Relaxed surfaces of Ti3S4 (P-3m1)

Miller indices refer to the conventional cell with roughly a = 3.4 Å, c = 11.8 Å. A slab's termination, or an adsorbate's site, needn't be the most stable one. Unless it was free, the lattice is the bulk crystal's, which may come from another functional.

A (0001) slab (8 S and 6 Ti atoms), relaxed in r2SCAN+rVV10:
14
Lattice="3.3944 0 0 -1.6972 2.9396 0 0 0 35.6278" pbc="T T F"
S 0 1.96 7.34
Ti 0 0 8.69
S 1.697 0.98 10.329
Ti 0 0 11.85
S 0 1.96 13.371
Ti 0 0 15.005
S 1.697 0.98 16.355
S 0 1.96 19.273
Ti 0 0 20.623
S 1.697 0.98 22.256
Ti 0 0 23.778
S 0 1.96 25.298
Ti 0 0 26.938
S 1.697 0.98 28.288
